Relaxed crystal structures

Mg2Ga2S5 (P-3m1), relaxed in r2SCAN+rVV10:
{"group": "P-3m1", "cell": {"a": 3.691, "c": 15.213}, "sites": [["Mg", "2d", "1/3", "2/3", 0.0993], ["Ga", "2d", "1/3", "2/3", 0.6693], ["S", "1a", 0, 0, 0], ["S", "2d", "1/3", "2/3", 0.3957], ["S", "2d", "1/3", "2/3", 0.8126]]}

Mg3TeS2 (Cmc21), relaxed in r2SCAN+rVV10:
{"group": "Cmc2_1", "cell": {"a": 12.637, "b": 7.233, "c": 6.728}, "sites": [["Te", "4a", 0, 0.3219, 0], ["S", "8b", 0.1722, 0.8366, -0.0008], ["Mg", "4a", 0, 0.3014, 0.4147], ["Mg", "8b", 0.1825, 0.8492, 0.3637]]}

Mg2SnS4 (I-42d), relaxed in r2SCAN+rVV10:
{"group": "I-42d", "cell": {"a": 8.799, "c": 7.702}, "sites": [["Mg", "8d", 0.2261, 0.25, 0.125], ["Sn", "4b", 0, 0, 0.5], ["S", "16e", 0.2512, 0.5434, 0.1206]]}

Mg2SnS4 (I-4), relaxed in r2SCAN+rVV10:
{"group": "I-4", "cell": {"a": 5.5, "c": 11.214}, "sites": [["Sn", "2a", 0, 0, 0], ["Mg", "2b", 0, 0, 0.5], ["Mg", "2c", 0, 0.5, 0.25], ["S", "8g", 0.258, 0.2341, 0.1298]]}

MgHgS2 (Pna21), relaxed in r2SCAN+rVV10:
{"group": "Pna2_1", "cell": {"a": 7.079, "b": 8.131, "c": 6.662}, "sites": [["Mg", "4a", 0.0835, 0.1248, 0], ["Hg", "4a", 0.0869, 0.6241, 0.0022], ["S", "4a", 0.0749, 0.1174, 0.3661], ["S", "4a", 0.0896, 0.6333, 0.386]]}

Mg2Cd3S5 (Cmc21), relaxed in r2SCAN+rVV10:
{"group": "Cmc2_1", "cell": {"a": 20.44, "b": 7.076, "c": 6.63}, "sites": [["Cd", "4a", 0, 0.3314, 0], ["Mg", "8b", 0.0987, 0.8349, -0.0005], ["Cd", "8b", 0.1993, 0.3307, -0.0013], ["S", "4a", 0, 0.3269, 0.3841], ["S", "8b", 0.0997, 0.8433, 0.3678], ["S", "8b", 0.1965, 0.3285, 0.382]]}

Mg2Cd3S5 (Imm2), relaxed in r2SCAN+rVV10:
{"group": "Imm2", "cell": {"a": 4.083, "b": 20.416, "c": 5.749}, "sites": [["Cd", "2a", 0, 0, 0], ["Cd", "4d", 0, 0.1994, -0.0023], ["Mg", "4d", 0, 0.4012, 0.0011], ["S", "2b", 0, 0.5, 0.7612], ["S", "4d", 0, 0.0996, 0.7355], ["S", "4d", 0, 0.3034, 0.7581]]}

Mg2Cd3S5 (Imm2), relaxed in r2SCAN:
{"group": "Imm2", "cell": {"a": 4.099, "b": 20.483, "c": 5.774}, "sites": [["Cd", "2a", 0, 0, 0], ["Cd", "4d", 0, 0.1994, -0.0019], ["Mg", "4d", 0, 0.4012, 0.0009], ["S", "2b", 0, 0.5, 0.7612], ["S", "4d", 0, 0.0996, 0.7353], ["S", "4d", 0, 0.3034, 0.758]]}

MgCdS2 (Cmmm), relaxed in r2SCAN+rVV10:
{"group": "Cmmm", "cell": {"a": 9.625, "b": 9.963, "c": 4.139}, "sites": [["Mg", "4g", 0.1741, 0, 0], ["Cd", "4j", 0, 0.3226, 0.5], ["S", "4i", 0, 0.1813, 0], ["S", "4h", 0.3059, 0, 0.5]]}

MgCdS2 (P2/m), relaxed in r2SCAN+rVV10:
{"group": "P2/m", "cell": {"a": 7.075, "b": 4.132, "c": 6.702, "beta": 91.99}, "sites": [["Mg", "2m", 0.1894, 0, 0.157], ["S", "2m", 0.8465, 0, 0.2101], ["Cd", "2n", 0.6946, 0.5, 0.3418], ["S", "2n", 0.3331, 0.5, 0.2772]]}

Mg2Cd3S5 (C2), relaxed in r2SCAN+rVV10:
{"group": "C2", "cell": {"a": 12.883, "b": 5.768, "c": 9.11, "beta": 134.95}, "sites": [["Cd", "2a", 0, 0, 0], ["Mg", "4c", 0.3984, -0.0021, 0.1988], ["Cd", "4c", 0.8016, -0.0014, 0.399], ["S", "4c", 0.2021, 0.2483, 0.0932], ["S", "4c", 0.5948, 0.2401, 0.298], ["S", "2b", 0, 0.266, 0.5]]}

Mg2Cd3S5 (C2/m), relaxed in r2SCAN+rVV10:
{"group": "C2/m", "cell": {"a": 11.963, "b": 5.34, "c": 8.448, "beta": 134.95}, "sites": [["Cd", "2a", 0, 0, 0], ["Mg", "4i", 0.3994, 0, 0.197], ["Cd", "4i", 0.8028, 0, 0.4055], ["S", "2b", 0, 0.5, 0], ["S", "4i", 0.8927, 0, 0.1883], ["S", "4i", 0.3118, 0, 0.4096]]}
